Relaxed structures from a DFT study of a regular Zn-O bond near the interface of amorphous HfO2 on amorphous InGa3Zn2O8

They can include metastable forms and reference structures, such as a clean host or a free molecule. Learned potentials proposed many of the starting structures, and made any amorphous part.

A reaction's end (Ga30H2Hf40In10O160Zn20), relaxed in r2SCAN:
262
Lattice="11 0 0 0 11 0 0 0 25.96" pbc="T T T"
O 6.279 8.401 0.011
Ga 0.862 4.861 0.178
O 0.638 1.344 0.377
Ga 1.808 9.367 0.548
O 4.515 5.753 0.726
O 4.281 10.988 0.659
O 0.518 8.07 0.824
O 10.268 5.842 0.944
O 3.441 8.461 0.908
Zn 4.767 1.89 0.977
In 9.75 2.432 1.097
O 7.692 9.969 1.325
Zn 7.284 0.856 1.724
O 1.828 5.506 1.671
O 7.178 5.861 1.705
Zn 7.073 7.97 1.789
In 9.782 9.808 1.836
O 1.037 10.367 1.939
Ga 1.407 1.286 2.136
O 6.219 2.611 2.131
Zn 5.712 4.57 2.067
Ga 4.498 9.768 2.092
O 3.159 2.022 2.177
Ga 0.508 6.773 2.265
O 9.024 7.779 2.335
O 0.592 3.023 2.397
O 9.342 0.857 2.481
O 8.894 3.717 2.541
Ga 8.896 5.603 2.519
In 3.47 6.755 2.458
Zn 2.628 3.837 2.695
O 5.227 8.069 2.859
O 5.772 0.046 2.994
O 1.715 7.845 3.155
O 4.247 4.882 3.364
O 3.34 10.159 3.476
Zn 7.552 2.868 3.612
O 10.593 5.79 3.555
Zn 4.064 1.004 3.698
Ga 1.504 9.648 3.736
Ga 0.174 4.066 3.901
O 10.313 9.621 3.99
O 1.176 0.737 4.072
O 8.178 6.025 4.281
In 10.09 0.785 4.519
In 9.065 7.923 4.496
Ga 6.746 10.62 4.478
O 1.911 4.27 4.564
Ga 5.451 7.846 4.714
O 7.104 8.852 4.684
O 3.488 6.874 4.867
O 8.029 0.926 4.96
O 10.243 2.958 5.041
O 6.613 3.53 5.096
Ga 3.495 5.019 5.165
O 3.699 1.947 5.269
Ga 7.233 5.158 5.552
O 1.626 9.285 5.599
O 5.904 6.397 5.715
O 5.881 0.183 6.003
In 1.93 1.186 6.019
Ga 2.768 7.989 6.126
Zn 5.089 2.85 6.182
O 4.589 8.645 6.356
O 9.741 7.856 6.462
O 10.828 0.294 6.562
Zn 0.009 9.283 6.679
Ga 7.468 1.039 6.79
Ga 10.477 3.36 6.817
O 4.103 4.483 6.839
Ga 4.76 10.322 7.149
O 1.101 2.622 7.297
O 10.548 5.104 7.33
O 7.949 5.16 7.277
Zn 5.69 7.19 7.416
O 3.046 10.958 7.391
O 6.342 2.278 7.576
O 9.128 2.269 7.582
Ga 9.14 6.576 7.647
O 2.065 7.373 7.707
O 8.336 10.698 7.811
Ga 9.949 0.58 8.229
Zn 0.947 5.839 8.309
O 7.419 7.606 8.267
In 7.729 3.554 8.666
O 0.382 9.775 8.657
O 5.801 10.372 8.654
Ga 4.237 4.596 8.777
O 4.589 6.582 8.877
Ga 7.469 9.374 8.912
Ga 2.203 10.239 8.879
Zn 1.835 2.549 8.993
O 3.824 2.791 9.142
Zn 5.487 1.49 9.208
O 10.219 6.876 9.239
Ga 2.904 7.325 9.435
O 3.524 9.115 9.511
O 6.044 4.549 9.609
O 2.414 5.391 9.59
O 2.003 0.671 9.958
O 9.93 0.967 10.063
O 7.224 1.96 10.062
Ga 10.734 8.668 10.05
In 6.346 6.584 10.198
O 8.953 9.277 10.184
O 8.866 4.138 10.443
O 6.438 8.788 10.54
O 1.404 7.826 10.553
Ga 9.598 5.854 10.726
Ga 4.87 9.847 10.669
O 1.234 2.991 10.755
O 4.89 0.67 10.855
Ga 8.321 0.842 11.039
Zn 0.541 0.418 11.146
In 3.313 1.923 11.232
O 8.153 6.797 11.217
Ga 1.894 4.683 11.385
Zn 7.179 3.429 11.479
O 0.049 5.147 11.578
O 3.591 3.952 11.697
O 5.057 6.656 11.841
Ga 7.971 8.7 11.764
O 0.135 9.595 11.863
In 10.238 3.102 11.961
O 7.778 10.582 12.274
Ga 1.205 7.996 12.431
O 4.409 9.314 12.363
O 8.264 2.058 12.503
Ga 4.713 5.052 12.543
O 10.888 1.259 12.785
O 2.201 6.282 12.814
O 2.706 0.896 12.937
O 6.26 4.137 12.929
O 10.608 7.214 12.994
Zn 5.613 8.043 13.173
O 1.284 3.679 13.302
O 7.522 8.096 13.448
Zn 10.29 10.42 13.453
Zn 3.399 10.198 13.63
O 9.679 4.221 13.731
Hf 0.266 5.504 13.784
Hf 7.336 0.86 14.08
Hf 1.436 1.893 14.108
O 2.018 8.588 14.087
H 10.134 8.423 14.188
O 4.358 5.234 14.41
O 5.61 2.048 14.691
Hf 3.157 6.9 14.715
Zn 8.378 6.871 14.654
H 9.834 8.897 14.711
O 8.844 10.785 14.771
Hf 5.87 4.042 14.99
O 4.877 7.955 14.979
O 0.521 10.959 15.106
O 8.302 2.217 15.347
O 6.055 10.64 15.259
O 7.459 5.168 15.415
O 1.647 5.654 15.357
O 2.853 2.339 15.535
O 10.093 5.976 15.521
O 3.277 10.536 15.528
O 0.087 2.434 15.617
Hf 9.286 4.026 15.782
Hf 9.846 0.916 16.112
Hf 4.547 0.991 16.115
Hf 1.522 9.513 16.152
O 7.807 7.76 16.316
Hf 6.1 8.905 16.444
O 2.621 7.683 16.608
O 10.95 8.153 16.753
O 5.526 4.038 16.974
Hf 1.784 3.062 17.149
O 10.982 4.207 17.111
Hf 0.697 6.281 17.066
O 10.087 10.443 17.495
O 5.918 1.268 17.59
O 8.457 4.395 17.627
O 5.391 7.255 17.579
Hf 6.867 5.754 17.765
Hf 9.102 8.536 17.766
O 9.452 1.917 17.884
O 3.489 1.992 17.915
O 4.895 9.796 17.912
O 7.466 9.774 17.866
O 2.138 10.127 17.889
O 2.207 4.881 18.023
Hf 3.63 8.145 18.435
O 1 1.78 18.464
Hf 5.292 2.939 18.751
O 8.213 6.918 18.76
Hf 10.007 3.725 18.905
O 10.735 5.842 18.908
O 1.622 7.577 19
Hf 6.389 0.009 19.209
Hf 10.052 0.479 19.241
Hf 2.67 0.553 19.306
O 6.043 4.893 19.365
O 10.107 8.515 19.556
O 3.796 6.543 19.704
O 6.906 2.171 19.77
Hf 1.758 5.679 19.92
O 4.622 0.968 19.986
O 3.227 9.491 20.097
O 8.344 10.865 20.118
O 8.802 4.587 20.242
O 0.757 10.861 20.175
O 0.706 3.935 20.286
O 4.228 3.486 20.417
O 9.836 2.144 20.456
Hf 9.451 6.551 20.46
Hf 0.944 8.836 20.529
O 6.13 9.787 20.919
O 2.354 1.679 21.095
Hf 4.736 5.373 21.152
Hf 7.61 3.283 21.296
O 0.395 6.843 21.278
O 8.059 7.737 21.346
Hf 0.54 2.334 21.526
O 2.636 5.603 21.743
Hf 8.085 9.68 21.811
Hf 4.359 9.081 21.856
O 10.264 9.522 21.936
Hf 4.213 2.045 21.976
O 6.63 4.934 21.96
O 5.293 7.218 22.018
O 2.277 8.47 22.148
O 6.228 2.159 22.495
O 9.125 5.73 22.468
O 4.215 10.996 22.512
O 8.703 2.83 22.94
O 4.239 3.996 22.887
Hf 7.225 6.707 22.947
O 0.467 3.508 23.12
Hf 1.626 6.789 23.073
O 0.427 0.96 23.218
O 7.18 8.744 23.493
O 8.659 10.796 23.5
Hf 10.655 10.181 23.75
Hf 9.646 4.404 23.877
O 3.161 1.739 24.012
O 0.311 8.227 23.962
O 4.271 8.949 24.009
Hf 7.104 2.213 24.407
O 3.097 6.379 24.4
O 0.304 5.811 24.508
O 5.786 5.981 24.456
Hf 3.918 10.886 24.551
O 6.062 0.331 24.689
Hf 1.266 2.197 24.66
O 8.463 6.607 24.732
Hf 4.138 4.496 24.773
O 1.914 10.31 24.949
O 8.012 3.954 25.048
Hf 7.487 9.974 25.157
O 5.416 3.015 25.396
Hf 10.182 7.377 25.395
Hf 4.624 7.475 25.351
O 10.666 3.506 25.524
O 2.324 3.841 25.46
O 9.593 9.433 25.51
Zn 7.19 5.509 25.804
O 8.206 1.298 25.891

A reaction's end (Ga30H2Hf40In10O160Zn20), relaxed in r2SCAN:
262
Lattice="11 0 0 0 11 0 0 0 25.96" pbc="T T T"
O 6.282 8.403 0.013
Ga 0.866 4.863 0.181
O 0.641 1.346 0.379
Ga 1.811 9.369 0.55
O 4.519 5.754 0.728
O 4.284 10.99 0.662
O 0.52 8.074 0.828
O 10.271 5.844 0.946
O 3.444 8.462 0.91
Zn 4.771 1.891 0.979
In 9.753 2.433 1.099
O 7.696 9.97 1.327
Zn 7.288 0.857 1.726
O 1.832 5.508 1.672
O 7.181 5.862 1.707
Zn 7.076 7.972 1.791
In 9.786 9.809 1.838
O 1.041 10.37 1.942
Ga 1.411 1.288 2.138
O 6.222 2.612 2.133
Zn 5.715 4.571 2.069
Ga 4.501 9.769 2.094
O 3.163 2.024 2.179
Ga 0.512 6.774 2.268
O 9.026 7.781 2.338
O 0.595 3.025 2.399
O 9.346 0.858 2.482
O 8.898 3.719 2.543
Ga 8.9 5.604 2.521
In 3.474 6.757 2.46
Zn 2.631 3.839 2.697
O 5.23 8.071 2.861
O 5.775 0.047 2.996
O 1.718 7.847 3.157
O 4.251 4.884 3.366
O 3.344 10.161 3.479
Zn 7.556 2.87 3.614
O 10.597 5.792 3.558
Zn 4.067 1.005 3.7
Ga 1.508 9.65 3.738
Ga 0.177 4.067 3.903
O 10.317 9.622 3.992
O 1.179 0.739 4.074
O 8.181 6.026 4.284
In 10.093 0.786 4.52
In 9.068 7.925 4.498
Ga 6.749 10.621 4.479
O 1.914 4.272 4.566
Ga 5.454 7.847 4.716
O 7.107 8.853 4.687
O 3.492 6.875 4.869
O 8.032 0.927 4.961
O 10.246 2.96 5.042
O 6.616 3.531 5.098
Ga 3.498 5.021 5.167
O 3.702 1.949 5.271
Ga 7.236 5.159 5.554
O 1.629 9.287 5.601
O 5.908 6.399 5.717
O 5.883 0.185 6.005
In 1.933 1.188 6.02
Ga 2.772 7.99 6.128
Zn 5.093 2.852 6.184
O 4.592 8.646 6.358
O 9.744 7.857 6.464
O 10.831 0.295 6.564
Zn 0.012 9.285 6.681
Ga 7.471 1.041 6.792
Ga 10.48 3.361 6.819
O 4.106 4.485 6.841
Ga 4.764 10.323 7.151
O 1.104 2.624 7.299
O 10.551 5.106 7.332
O 7.952 5.162 7.279
Zn 5.693 7.192 7.418
O 3.049 10.96 7.393
O 6.345 2.279 7.578
O 9.131 2.271 7.583
Ga 9.143 6.578 7.648
O 2.068 7.374 7.709
O 8.339 10.699 7.812
Ga 9.952 0.582 8.231
Zn 0.951 5.841 8.31
O 7.422 7.608 8.269
In 7.732 3.556 8.667
O 0.386 9.777 8.659
O 5.804 10.373 8.656
Ga 4.241 4.598 8.779
O 4.592 6.584 8.88
Ga 7.472 9.376 8.914
Ga 2.207 10.241 8.881
Zn 1.839 2.551 8.995
O 3.827 2.793 9.145
Zn 5.49 1.491 9.209
O 10.223 6.878 9.24
Ga 2.907 7.327 9.438
O 3.527 9.117 9.514
O 6.048 4.55 9.611
O 2.418 5.392 9.592
O 2.006 0.673 9.96
O 9.934 0.968 10.064
O 7.228 1.961 10.064
Ga 10.738 8.669 10.052
In 6.35 6.586 10.2
O 8.956 9.28 10.186
O 8.87 4.14 10.444
O 6.441 8.789 10.542
O 1.407 7.827 10.555
Ga 9.602 5.855 10.727
Ga 4.874 9.848 10.672
O 1.236 2.993 10.757
O 4.893 0.672 10.856
Ga 8.325 0.844 11.041
Zn 0.543 0.419 11.146
In 3.316 1.925 11.234
O 8.158 6.799 11.22
Ga 1.897 4.685 11.386
Zn 7.181 3.43 11.48
O 0.052 5.15 11.581
O 3.594 3.954 11.699
O 5.061 6.657 11.843
Ga 7.974 8.703 11.766
O 0.137 9.596 11.865
In 10.241 3.105 11.964
O 7.781 10.584 12.277
Ga 1.208 7.997 12.433
O 4.413 9.316 12.366
O 8.268 2.06 12.505
Ga 4.717 5.054 12.545
O 10.892 1.261 12.786
O 2.205 6.284 12.816
O 2.71 0.897 12.939
O 6.263 4.138 12.931
O 10.613 7.215 13.002
Zn 5.617 8.044 13.175
O 1.287 3.679 13.304
O 7.526 8.098 13.451
Zn 10.294 10.424 13.455
Zn 3.403 10.2 13.632
O 9.682 4.223 13.734
Hf 0.271 5.504 13.787
Hf 7.339 0.862 14.082
Hf 1.44 1.894 14.11
O 2.022 8.589 14.09
H 10.138 8.427 14.192
O 4.362 5.235 14.413
O 5.613 2.049 14.693
Hf 3.162 6.902 14.718
Zn 8.386 6.874 14.656
H 9.831 8.903 14.707
O 8.847 10.788 14.774
Hf 5.874 4.044 14.992
O 4.881 7.957 14.981
O 0.524 10.96 15.108
O 8.305 2.22 15.35
O 6.059 10.641 15.261
O 7.463 5.17 15.417
O 1.652 5.654 15.36
O 2.856 2.34 15.537
O 10.097 5.977 15.524
O 3.28 10.538 15.53
O 0.09 2.435 15.619
Hf 9.289 4.027 15.785
Hf 9.849 0.917 16.115
Hf 4.551 0.992 16.117
Hf 1.525 9.514 16.154
O 7.812 7.763 16.317
Hf 6.104 8.906 16.446
O 2.624 7.684 16.61
O 10.954 8.154 16.755
O 5.53 4.04 16.976
O 10.985 4.208 17.113
Hf 0.7 6.282 17.068
Hf 1.787 3.064 17.151
O 10.09 10.444 17.498
O 5.921 1.269 17.592
O 8.461 4.397 17.63
O 5.395 7.256 17.581
Hf 6.87 5.755 17.767
Hf 9.105 8.538 17.768
O 9.455 1.918 17.886
O 3.492 1.993 17.917
O 4.899 9.797 17.913
O 7.47 9.774 17.868
O 2.142 10.129 17.891
O 2.21 4.883 18.026
Hf 3.634 8.147 18.437
O 1.004 1.781 18.466
Hf 5.295 2.94 18.753
O 8.217 6.92 18.762
Hf 10.01 3.726 18.907
O 10.738 5.843 18.91
O 1.625 7.579 19.002
Hf 6.393 0.01 19.211
Hf 10.056 0.481 19.243
Hf 2.673 0.554 19.308
O 6.046 4.894 19.367
O 10.11 8.516 19.558
O 3.8 6.545 19.706
O 6.909 2.172 19.772
Hf 1.761 5.68 19.922
O 4.625 0.97 19.988
O 3.231 9.492 20.099
O 8.347 10.867 20.12
O 8.805 4.588 20.244
O 0.761 10.862 20.177
O 0.709 3.936 20.289
O 4.231 3.488 20.419
O 9.839 2.146 20.458
Hf 9.454 6.553 20.462
Hf 0.947 8.837 20.531
O 6.133 9.789 20.921
O 2.357 1.681 21.097
Hf 4.739 5.375 21.155
Hf 7.612 3.285 21.298
O 0.399 6.844 21.28
O 8.062 7.739 21.348
Hf 0.544 2.336 21.528
O 2.639 5.605 21.745
Hf 8.089 9.681 21.814
Hf 4.362 9.082 21.858
O 10.268 9.524 21.939
Hf 4.216 2.047 21.978
O 6.633 4.936 21.962
O 5.296 7.219 22.02
O 2.281 8.471 22.15
O 6.232 2.16 22.497
O 9.129 5.732 22.47
O 4.218 10.998 22.514
O 8.706 2.832 22.942
O 4.243 3.998 22.89
Hf 7.229 6.709 22.949
O 0.47 3.51 23.123
Hf 1.629 6.791 23.075
O 0.43 0.962 23.22
O 7.184 8.746 23.495
O 8.663 10.798 23.502
Hf 10.659 10.183 23.753
Hf 9.649 4.406 23.879
O 3.164 1.74 24.013
O 0.315 8.229 23.964
O 4.275 8.95 24.011
Hf 7.107 2.214 24.409
O 3.1 6.381 24.402
O 0.307 5.813 24.511
O 5.79 5.983 24.459
Hf 3.921 10.888 24.553
O 6.066 0.333 24.691
Hf 1.269 2.199 24.662
O 8.467 6.608 24.734
Hf 4.142 4.498 24.775
O 1.917 10.311 24.951
O 8.016 3.955 25.051
Hf 7.49 9.976 25.159
O 5.419 3.017 25.398
Hf 10.186 7.378 25.397
Hf 4.628 7.477 25.353
O 10.669 3.508 25.526
O 2.327 3.843 25.462
O 9.596 9.435 25.512
Zn 7.193 5.51 25.806
O 8.209 1.299 25.892

A reaction's end (Ga30H2Hf40In10O160Zn20), relaxed in r2SCAN:
262
Lattice="11 0 0 0 11 0 0 0 25.96" pbc="T T T"
O 6.29 8.408 0.015
Ga 0.87 4.875 0.18
O 0.638 1.352 0.373
Ga 1.82 9.373 0.545
O 4.527 5.763 0.724
O 4.293 10.992 0.66
O 0.543 8.066 0.817
O 10.276 5.853 0.949
O 3.452 8.466 0.909
Zn 4.773 1.896 0.97
In 9.755 2.435 1.094
O 7.699 9.973 1.335
Zn 7.29 0.86 1.734
O 1.839 5.51 1.674
O 7.19 5.869 1.71
Zn 7.085 7.976 1.794
In 9.788 9.819 1.844
O 1.039 10.371 1.934
Ga 1.412 1.29 2.131
O 6.225 2.611 2.13
Zn 5.725 4.572 2.057
Ga 4.511 9.768 2.09
O 3.165 2.023 2.168
Ga 0.521 6.778 2.268
O 9.04 7.786 2.337
O 0.602 3.026 2.401
O 9.349 0.864 2.489
O 8.904 3.721 2.536
Ga 8.911 5.605 2.517
In 3.484 6.755 2.458
Zn 2.636 3.838 2.69
O 5.242 8.071 2.858
O 5.784 0.043 3.002
O 1.726 7.848 3.161
O 4.265 4.868 3.356
O 3.347 10.163 3.468
Zn 7.562 2.88 3.602
O 10.607 5.792 3.558
Zn 4.078 1.005 3.684
Ga 1.512 9.653 3.732
Ga 0.19 4.068 3.907
O 10.329 9.621 3.996
O 1.186 0.737 4.07
O 8.193 6.019 4.284
In 10.102 0.783 4.528
In 9.086 7.915 4.499
Ga 6.757 10.609 4.484
O 1.928 4.278 4.565
Ga 5.478 7.829 4.71
O 7.123 8.841 4.684
O 3.525 6.863 4.844
O 8.047 0.9 4.979
O 10.26 2.953 5.041
O 6.646 3.515 5.105
Ga 3.527 5.002 5.159
O 3.719 1.952 5.254
Ga 7.261 5.146 5.562
O 1.648 9.288 5.595
O 5.927 6.382 5.718
O 5.891 0.167 6.013
In 1.956 1.179 6.009
Ga 2.797 7.988 6.089
Zn 5.125 2.816 6.178
O 4.614 8.632 6.355
O 9.761 7.844 6.464
O 10.852 0.289 6.577
Zn 0.029 9.276 6.677
Ga 7.479 1.008 6.803
Ga 10.503 3.341 6.819
O 4.14 4.452 6.828
Ga 4.781 10.3 7.168
O 1.142 2.627 7.285
O 10.555 5.093 7.309
O 7.96 5.153 7.294
Zn 5.73 7.182 7.417
O 3.071 10.961 7.388
O 6.366 2.256 7.589
O 9.159 2.259 7.594
Ga 9.158 6.569 7.653
O 2.117 7.331 7.659
O 8.359 10.677 7.821
Ga 9.962 0.572 8.239
Zn 0.989 5.823 8.226
O 7.446 7.597 8.285
O 0.425 9.719 8.644
In 7.759 3.529 8.675
O 5.831 10.362 8.67
Ga 4.273 4.551 8.755
O 4.636 6.549 8.873
Ga 7.501 9.36 8.942
Ga 2.224 10.222 8.865
Zn 1.873 2.474 8.981
Zn 5.52 1.459 9.239
O 3.858 2.748 9.168
O 10.251 6.855 9.239
Ga 2.965 7.293 9.376
O 2.455 5.301 9.485
O 3.562 9.099 9.453
O 6.072 4.516 9.613
O 2.038 0.645 9.963
O 9.956 0.93 10.072
O 7.257 1.933 10.075
Ga 10.793 8.626 10.053
In 6.384 6.549 10.216
O 8.98 9.258 10.212
O 8.909 4.108 10.457
O 1.501 7.678 10.503
O 6.445 8.764 10.564
O 1.182 2.942 10.724
Ga 9.632 5.819 10.716
Ga 4.867 9.814 10.665
O 4.919 0.633 10.899
Ga 8.354 0.821 11.066
Zn 0.566 0.369 11.158
Ga 1.877 4.632 11.213
O 8.198 6.776 11.23
In 3.334 1.887 11.258
Zn 7.208 3.418 11.489
O 0.118 5.168 11.582
O 3.523 3.932 11.715
O 0.295 9.509 11.732
O 5.054 6.602 11.82
Ga 7.976 8.703 11.785
In 10.269 3.047 12.006
O 4.293 9.224 12.316
O 7.784 10.578 12.309
Ga 1.4 8.002 12.364
O 8.292 2.054 12.515
Ga 4.667 5.022 12.558
O 10.852 1.118 12.814
O 2.692 0.874 12.945
O 6.21 4.077 12.911
O 2.247 6.288 12.879
O 10.703 7.207 12.901
Zn 5.566 8.002 13.146
O 1.214 3.573 13.323
O 7.467 8.062 13.436
H 10.318 7.962 13.467
Zn 10.241 10.319 13.523
Zn 3.422 10.181 13.642
O 9.679 4.267 13.687
Hf 0.364 5.419 13.783
Hf 7.298 0.887 14.104
O 2.013 8.577 14.114
H 9.902 8.893 14.143
Hf 1.394 1.786 14.165
O 4.386 5.232 14.431
O 5.555 2.047 14.717
Zn 8.368 6.922 14.683
Hf 3.169 6.891 14.761
O 8.719 10.84 14.914
Hf 5.909 4.034 14.992
O 4.868 7.971 14.976
O 0.488 0.027 15.205
O 5.982 10.645 15.244
O 8.218 2.321 15.339
O 7.468 5.213 15.381
O 1.681 5.582 15.388
O 10.144 6.01 15.448
O 3.225 10.548 15.519
O 2.797 2.318 15.559
O 10.98 2.49 15.576
Hf 9.283 4.067 15.747
Hf 4.516 0.982 16.139
Hf 9.782 0.96 16.155
Hf 1.48 9.525 16.155
O 7.78 7.761 16.35
Hf 6.082 8.935 16.447
O 2.578 7.677 16.625
O 10.911 8.169 16.743
O 5.542 4.08 16.971
O 10.974 4.238 17.109
Hf 0.687 6.302 17.06
Hf 1.772 3.102 17.158
O 10.064 10.478 17.534
O 5.91 1.301 17.594
O 8.463 4.459 17.601
O 5.362 7.301 17.584
Hf 6.863 5.804 17.754
Hf 9.087 8.576 17.775
O 9.402 1.949 17.921
O 3.478 2.033 17.932
O 7.437 9.802 17.871
O 4.857 9.855 17.877
O 2.121 10.137 17.892
O 2.203 4.91 18.041
Hf 3.604 8.189 18.439
O 0.975 1.811 18.454
Hf 5.292 2.981 18.744
O 8.199 6.959 18.776
Hf 9.989 3.759 18.897
O 10.727 5.879 18.898
O 1.606 7.613 19.01
Hf 6.38 0.049 19.217
Hf 10.039 0.511 19.269
Hf 2.659 0.579 19.308
O 6.023 4.946 19.353
O 10.095 8.546 19.564
O 3.784 6.594 19.718
O 6.896 2.205 19.774
Hf 1.749 5.715 19.924
O 4.614 0.987 19.991
O 3.221 9.527 20.099
O 8.329 10.896 20.134
O 8.778 4.617 20.222
O 0.754 10.895 20.186
O 0.687 3.971 20.284
O 4.235 3.511 20.417
O 9.819 2.184 20.479
Hf 9.444 6.574 20.457
Hf 0.93 8.865 20.538
O 6.125 9.804 20.922
O 2.35 1.716 21.091
Hf 4.737 5.4 21.142
Hf 7.623 3.299 21.305
O 0.387 6.869 21.283
O 8.062 7.758 21.357
Hf 0.537 2.375 21.53
O 2.63 5.619 21.744
Hf 8.077 9.698 21.822
Hf 4.356 9.097 21.856
O 10.261 9.551 21.94
Hf 4.215 2.066 21.972
O 6.629 4.949 21.954
O 5.298 7.236 22.025
O 2.276 8.488 22.149
O 4.21 0.013 22.511
O 6.233 2.174 22.497
O 9.122 5.729 22.455
O 4.241 4.014 22.885
Hf 7.228 6.716 22.945
O 8.701 2.851 22.961
O 0.466 3.535 23.128
Hf 1.627 6.806 23.074
O 0.427 0.982 23.218
O 7.196 8.752 23.508
O 8.659 10.815 23.509
Hf 10.655 10.203 23.756
Hf 9.637 4.435 23.896
O 3.162 1.756 24.014
O 0.305 8.245 23.959
O 4.28 8.965 24.009
Hf 7.11 2.221 24.41
O 3.103 6.396 24.399
O 0.31 5.83 24.514
O 5.795 5.992 24.457
Hf 3.921 10.903 24.55
O 6.064 0.342 24.687
Hf 1.266 2.216 24.659
O 8.486 6.582 24.724
Hf 4.142 4.508 24.77
O 1.92 10.319 24.948
O 8.016 3.954 25.076
Hf 7.491 9.99 25.168
Hf 4.633 7.489 25.348
O 5.418 3.027 25.396
Hf 10.188 7.394 25.4
O 10.671 3.521 25.529
O 2.329 3.857 25.46
O 9.598 9.444 25.52
Zn 7.189 5.518 25.808
O 8.207 1.294 25.896
